Relaxed crystal structures

PtTh3Te2 (C2/m), relaxed in r2SCAN+rVV10:
{"group": "C2/m", "cell": {"a": 7.624, "b": 13.171, "c": 7.762, "beta": 109.11}, "sites": [["Pt", "4g", 0, 0.3321, 0], ["Th", "4i", 0.2911, 0, 0.7888], ["Th", "8j", 0.2462, 0.3189, 0.7823], ["Te", "2a", 0, 0, 0], ["Te", "2d", 0, 0.5, 0.5], ["Te", "4h", 0, 0.1547, 0.5]]}

PtTh3Te2 (P4/mmm), relaxed in r2SCAN+rVV10:
{"group": "P4/mmm", "cell": {"a": 3.683, "c": 11.883}, "sites": [["Pt", "1a", 0, 0, 0], ["Th", "2h", 0.5, 0.5, 0.1498], ["Th", "1d", 0.5, 0.5, 0.5], ["Te", "2g", 0, 0, 0.3337]]}
